Relaxed structures from a DFT study of the Ta vacancy at the 1/2⟨111⟩ screw dislocation in Ta (Im-3m)

They can include metastable forms and reference structures, such as a clean host or a free molecule. Learned potentials proposed many of the starting structures, and made any amorphous part.

The defect in the dipole's cell (Ta404), relaxed in PBEsol with the first 222 atoms held:
404
Lattice="20.1175 -20.9409 1.3583 20.1175 20.9409 -1.3583 0 0 8.5265" pbc="T T T"
Ta 20.804 17.443 -1.094
Ta 27.516 10.471 -0.531
Ta 15.443 8.143 -0.408
Ta 23.479 8.151 -0.363
Ta 15.443 12.799 -0.393
Ta 23.48 12.792 -0.355
Ta 19.458 5.823 -0.274
Ta 19.456 10.471 -0.34
Ta 23.482 3.508 -0.218
Ta 19.46 15.12 -0.248
Ta 19.476 1.164 -0.065
Ta 19.476 19.778 -0.01
Ta 10.098 3.543 0.249
Ta 4.705 -1.177 0.336
Ta 30.21 1.193 0.26
Ta 30.211 5.833 0.265
Ta 36.921 -1.159 0.41
Ta 11.452 -3.509 0.509
Ta 14.115 5.815 0.529
Ta 26.17 8.152 0.489
Ta 14.104 10.471 0.475
Ta 26.17 12.791 0.496
Ta 26.166 3.521 0.641
Ta 18.118 8.146 0.607
Ta 22.138 10.472 0.596
Ta 18.118 12.797 0.62
Ta 8.746 1.156 0.714
Ta 32.955 1.214 0.72
Ta 22.137 5.828 0.661
Ta 22.138 15.115 0.682
Ta 31.557 -5.825 0.795
Ta 18.129 3.491 0.756
Ta 18.13 17.451 0.797
Ta 7.401 -5.836 0.891
Ta 14.124 1.143 0.868
Ta 22.152 1.173 0.875
Ta 3.366 -3.504 1.169
Ta 35.57 -3.484 1.158
Ta 7.351 -1.213 1.179
Ta 31.56 -1.156 1.185
Ta 28.863 8.154 1.301
Ta 28.854 3.51 1.389
Ta 12.771 8.145 1.365
Ta 12.771 12.797 1.38
Ta 12.771 3.489 1.484
Ta 24.823 5.833 1.543
Ta 16.779 10.472 1.513
Ta 24.824 10.471 1.48
Ta 10.095 -5.832 1.634
Ta 30.208 -3.543 1.65
Ta 10.096 -1.192 1.639
Ta 16.785 5.818 1.579
Ta 20.797 8.15 1.568
Ta 20.796 12.794 1.581
Ta 16.786 15.125 1.607
Ta 24.825 15.109 1.56
Ta 20.803 3.499 1.711
Ta 20.804 17.443 1.748
Ta 16.803 1.158 1.829
Ta 24.821 1.179 1.782
Ta 34.231 -5.815 1.916
Ta 6.049 -3.521 2.023
Ta 31.567 3.509 1.977
Ta 12.84 -1.213 2.105
Ta 28.862 -1.151 2.151
Ta 11.442 5.825 2.249
Ta 2.035 -1.172 2.281
Ta 34.24 -1.143 2.297
Ta 27.516 10.471 2.311
Ta 27.517 5.838 2.362
Ta 15.443 8.143 2.435
Ta 15.443 12.799 2.449
Ta 23.479 8.151 2.48
Ta 19.456 10.471 2.502
Ta 23.48 12.792 2.488
Ta 11.444 1.152 2.59
Ta 27.466 1.213 2.636
Ta 15.453 3.483 2.594
Ta 23.482 3.508 2.624
Ta 19.458 5.823 2.568
Ta 19.46 15.12 2.594
Ta 8.746 -8.153 2.663
Ta 8.739 -3.509 2.764
Ta 19.476 1.164 2.777
Ta 19.476 19.778 2.833
Ta 32.885 -3.49 2.888
Ta 30.21 1.193 3.102
Ta 10.098 3.543 3.091
Ta 30.211 5.833 3.107
Ta 4.705 -1.177 3.178
Ta 36.921 -1.159 3.252
Ta 26.17 8.152 3.331
Ta 14.104 10.471 3.317
Ta 26.17 12.791 3.339
Ta 11.452 -3.509 3.352
Ta 14.115 5.815 3.371
Ta 18.118 8.146 3.449
Ta 22.138 10.472 3.438
Ta 26.166 3.521 3.483
Ta 22.137 5.828 3.503
Ta 18.118 12.796 3.462
Ta 22.138 15.115 3.524
Ta 31.557 -5.825 3.637
Ta 8.746 1.156 3.556
Ta 32.955 1.214 3.562
Ta 18.129 3.491 3.598
Ta 18.13 17.451 3.639
Ta 7.401 -5.836 3.733
Ta 14.124 1.143 3.71
Ta 22.152 1.173 3.717
Ta 3.366 -3.504 4.011
Ta 35.569 -3.484 4
Ta 7.351 -1.213 4.021
Ta 31.56 -1.156 4.027
Ta 28.863 8.154 4.143
Ta 28.854 3.51 4.232
Ta 12.771 8.145 4.207
Ta 12.771 12.797 4.222
Ta 12.771 3.489 4.326
Ta 24.824 10.471 4.322
Ta 16.785 5.818 4.422
Ta 24.823 5.833 4.386
Ta 20.797 8.15 4.41
Ta 16.779 10.472 4.355
Ta 20.796 12.794 4.423
Ta 16.786 15.125 4.449
Ta 24.825 15.109 4.402
Ta 10.095 -5.832 4.476
Ta 30.208 -3.543 4.492
Ta 10.096 -1.192 4.481
Ta 24.821 1.179 4.624
Ta 20.803 3.499 4.553
Ta 20.804 17.443 4.59
Ta 16.803 1.158 4.671
Ta 34.231 -5.815 4.759
Ta 31.567 3.509 4.819
Ta 6.049 -3.521 4.865
Ta 12.84 -1.213 4.947
Ta 28.862 -1.152 4.993
Ta 2.035 -1.172 5.123
Ta 34.24 -1.143 5.139
Ta 11.441 5.825 5.091
Ta 27.517 5.837 5.204
Ta 27.516 10.471 5.153
Ta 15.443 8.143 5.277
Ta 23.479 8.151 5.322
Ta 19.456 10.471 5.344
Ta 15.443 12.799 5.292
Ta 23.48 12.792 5.33
Ta 11.444 1.152 5.432
Ta 15.453 3.483 5.436
Ta 19.458 5.823 5.41
Ta 19.46 15.12 5.436
Ta 8.746 -8.153 5.505
Ta 27.466 1.213 5.478
Ta 23.482 3.508 5.466
Ta 8.739 -3.509 5.606
Ta 19.476 1.164 5.619
Ta 32.885 -3.489 5.73
Ta 19.476 19.778 5.675
Ta 30.21 1.193 5.944
Ta 10.098 3.543 5.934
Ta 30.211 5.833 5.949
Ta 4.705 -1.177 6.02
Ta 36.921 -1.159 6.094
Ta 11.452 -3.509 6.194
Ta 14.115 5.815 6.213
Ta 26.17 8.152 6.173
Ta 14.104 10.471 6.159
Ta 26.17 12.791 6.181
Ta 26.166 3.521 6.325
Ta 22.137 5.828 6.345
Ta 18.118 8.146 6.291
Ta 22.138 10.472 6.28
Ta 18.118 12.796 6.304
Ta 8.746 1.156 6.398
Ta 32.955 1.214 6.405
Ta 18.129 3.491 6.441
Ta 22.138 15.115 6.365
Ta 31.557 -5.825 6.479
Ta 18.13 17.451 6.481
Ta 7.401 -5.836 6.575
Ta 14.124 1.143 6.553
Ta 22.152 1.173 6.559
Ta 35.569 -3.484 6.842
Ta 3.366 -3.504 6.854
Ta 7.351 -1.213 6.863
Ta 31.56 -1.156 6.869
Ta 12.771 8.145 7.049
Ta 28.863 8.154 6.985
Ta 28.854 3.51 7.073
Ta 12.771 12.797 7.063
Ta 12.771 3.489 7.168
Ta 24.823 5.833 7.227
Ta 16.779 10.472 7.197
Ta 24.824 10.471 7.163
Ta 24.825 15.109 7.244
Ta 10.095 -5.832 7.318
Ta 30.208 -3.543 7.334
Ta 10.096 -1.192 7.323
Ta 16.785 5.818 7.263
Ta 20.797 8.15 7.252
Ta 20.796 12.794 7.264
Ta 16.786 15.125 7.291
Ta 20.803 3.499 7.395
Ta 16.803 1.158 7.513
Ta 24.821 1.179 7.466
Ta 34.231 -5.815 7.6
Ta 6.049 -3.521 7.707
Ta 31.567 3.509 7.661
Ta 12.839 -1.213 7.789
Ta 28.862 -1.152 7.835
Ta 11.442 5.825 7.933
Ta 2.035 -1.172 7.965
Ta 34.24 -1.143 7.981
Ta 27.517 5.838 8.046
Ta 8.746 -8.153 8.347
Ta 11.444 1.152 8.274
Ta 27.466 1.213 8.32
Ta 15.453 3.483 8.277
Ta 8.739 -3.509 8.448
Ta 32.885 -3.489 8.572
Ta 11.427 10.471 -0.604
Ta 34.257 3.522 -0.127
Ta 6.072 5.819 -0.009
Ta 15.487 -1.183 0.114
Ta 10.093 8.146 0.263
Ta 27.535 -3.49 0.417
Ta 27.529 -8.144 0.53
Ta 11.442 -8.152 0.601
Ta 4.73 3.497 0.744
Ta 18.155 -1.172 1.022
Ta 26.18 -1.146 1.034
Ta 32.91 5.84 1.009
Ta 22.173 -3.494 1.149
Ta 8.744 5.828 1.106
Ta 18.169 -15.106 1.202
Ta 18.17 -5.835 1.226
Ta 22.167 -12.768 1.31
Ta 18.2 -10.471 1.332
Ta 22.169 -8.174 1.326
Ta 14.141 -3.521 1.256
Ta 14.138 -12.789 1.408
Ta 26.195 -10.471 1.417
Ta 14.138 -8.152 1.416
Ta 26.188 -5.819 1.379
Ta 3.386 1.163 1.49
Ta 10.1 -10.47 1.632
Ta 30.21 -8.145 1.636
Ta 35.603 1.182 1.561
Ta 20.829 -19.771 1.909
Ta 7.418 3.493 1.855
Ta 20.83 -1.169 1.966
Ta 16.822 -17.436 2.078
Ta 20.855 -15.114 2.139
Ta 16.823 -3.507 2.109
Ta 31.564 8.158 2.079
Ta 20.858 -5.829 2.17
Ta 24.847 -3.494 2.152
Ta 11.427 10.471 2.24
Ta 16.822 -12.773 2.252
Ta 24.844 -12.806 2.298
Ta 20.845 -10.472 2.345
Ta 16.824 -8.169 2.263
Ta 24.843 -8.136 2.315
Ta 12.804 -10.47 2.434
Ta 12.793 -5.84 2.381
Ta 6.065 1.146 2.446
Ta 28.874 -10.471 2.496
Ta 28.859 -5.827 2.495
Ta 38.274 1.177 2.457
Ta 34.26 3.526 2.716
Ta 6.067 5.826 2.831
Ta 23.504 -1.161 2.914
Ta 19.5 -17.429 2.987
Ta 19.502 -3.512 3.025
Ta 15.487 -1.182 2.958
Ta 19.479 -12.841 3.1
Ta 19.481 -8.102 3.117
Ta 10.088 8.146 3.105
Ta 15.492 -15.102 3.175
Ta 23.504 -15.097 3.152
Ta 23.574 -10.471 3.182
Ta 15.494 -5.84 3.193
Ta 23.506 -5.844 3.182
Ta 15.514 -10.47 3.281
Ta 27.531 -3.491 3.259
Ta 27.522 -12.788 3.36
Ta 11.447 -8.157 3.442
Ta 27.522 -8.152 3.375
Ta 4.733 3.493 3.587
Ta 32.907 5.838 3.85
Ta 22.171 -17.437 3.948
Ta 18.158 -1.177 3.865
Ta 26.181 -1.145 3.875
Ta 8.746 5.827 3.946
Ta 22.173 -3.503 3.991
Ta 18.171 -15.11 4.066
Ta 18.171 -5.832 4.09
Ta 14.144 -3.525 4.099
Ta 14.15 -12.788 4.249
Ta 22.119 -12.681 4.167
Ta 18.308 -10.471 4.192
Ta 22.119 -8.262 4.185
Ta 26.183 -5.827 4.219
Ta 26.192 -10.471 4.283
Ta 14.15 -8.153 4.257
Ta 3.382 1.166 4.332
Ta 35.602 1.179 4.403
Ta 10.095 -10.47 4.473
Ta 30.205 -8.145 4.478
Ta 20.83 -19.774 4.75
Ta 7.418 3.495 4.697
Ta 20.83 -1.167 4.806
Ta 16.827 -17.428 4.923
Ta 31.565 8.154 4.921
Ta 20.848 -15.079 4.984
Ta 20.849 -5.861 5.014
Ta 16.829 -3.514 4.954
Ta 24.85 -3.492 4.995
Ta 16.86 -12.771 5.094
Ta 24.83 -12.779 5.138
Ta 16.861 -8.17 5.104
Ta 11.428 10.471 5.082
Ta 24.83 -8.163 5.155
Ta 12.791 -5.838 5.221
Ta 12.798 -10.47 5.277
Ta 28.866 -10.471 5.34
Ta 28.862 -5.826 5.336
Ta 6.065 1.146 5.288
Ta 38.271 1.179 5.3
Ta 34.262 3.523 5.557
Ta 6.064 5.822 5.673
Ta 19.508 -17.427 5.829
Ta 15.486 -1.18 5.8
Ta 23.5 -1.163 5.756
Ta 19.58 -12.667 5.949
Ta 19.509 -3.513 5.868
Ta 10.092 8.149 5.947
Ta 15.49 -15.097 6.016
Ta 23.518 -15.117 5.966
Ta 23.395 -10.471 6.028
Ta 19.58 -8.274 5.967
Ta 15.492 -5.844 6.034
Ta 23.519 -5.824 5.996
Ta 15.486 -10.47 6.094
Ta 27.532 -3.493 6.101
Ta 27.523 -12.794 6.2
Ta 27.522 -8.147 6.216
Ta 11.448 -8.153 6.284
Ta 4.736 3.485 6.431
Ta 18.153 -1.178 6.707
Ta 26.181 -1.145 6.717
Ta 32.91 5.84 6.69
Ta 22.175 -17.436 6.789
Ta 22.176 -3.504 6.832
Ta 8.744 5.829 6.788
Ta 18.185 -15.084 6.878
Ta 18.186 -5.856 6.902
Ta 14.146 -3.522 6.94
Ta 22.214 -12.84 7.016
Ta 18.113 -10.471 7.044
Ta 22.216 -8.1 7.033
Ta 14.147 -12.782 7.091
Ta 26.172 -10.471 7.096
Ta 14.146 -8.158 7.099
Ta 26.18 -5.821 7.061
Ta 3.384 1.161 7.174
Ta 35.603 1.182 7.243
Ta 10.098 -10.47 7.314
Ta 30.209 -8.148 7.32
Ta 7.422 3.492 7.539
Ta 20.829 -19.771 7.589
Ta 20.829 -1.169 7.646
Ta 16.83 -17.423 7.766
Ta 20.829 -15.108 7.825
Ta 20.848 -10.469 7.822
Ta 16.831 -3.519 7.797
Ta 24.853 -3.483 7.839
Ta 31.56 8.153 7.764
Ta 16.838 -12.799 7.937
Ta 16.84 -8.142 7.947
Ta 20.83 -5.832 7.855
Ta 24.861 -12.783 7.98
Ta 24.862 -8.157 7.998
Ta 12.788 -10.47 8.122
Ta 12.794 -5.839 8.062
Ta 6.064 1.147 8.131
Ta 38.272 1.172 8.141
Ta 28.861 -10.471 8.183
Ta 28.859 -5.829 8.177
Ta 23.501 -1.158 8.598
Ta 19.502 -17.436 8.669
Ta 19.503 -3.504 8.707
Ta 23.515 -15.118 8.831
Ta 19.524 -12.763 8.81
Ta 19.525 -8.179 8.827
Ta 15.483 -15.105 8.858
Ta 23.491 -10.47 8.888
Ta 15.484 -5.837 8.876
Ta 23.516 -5.823 8.86
Ta 27.53 -12.797 9.042
Ta 15.488 -10.47 8.958
Ta 22.172 -17.447 9.632
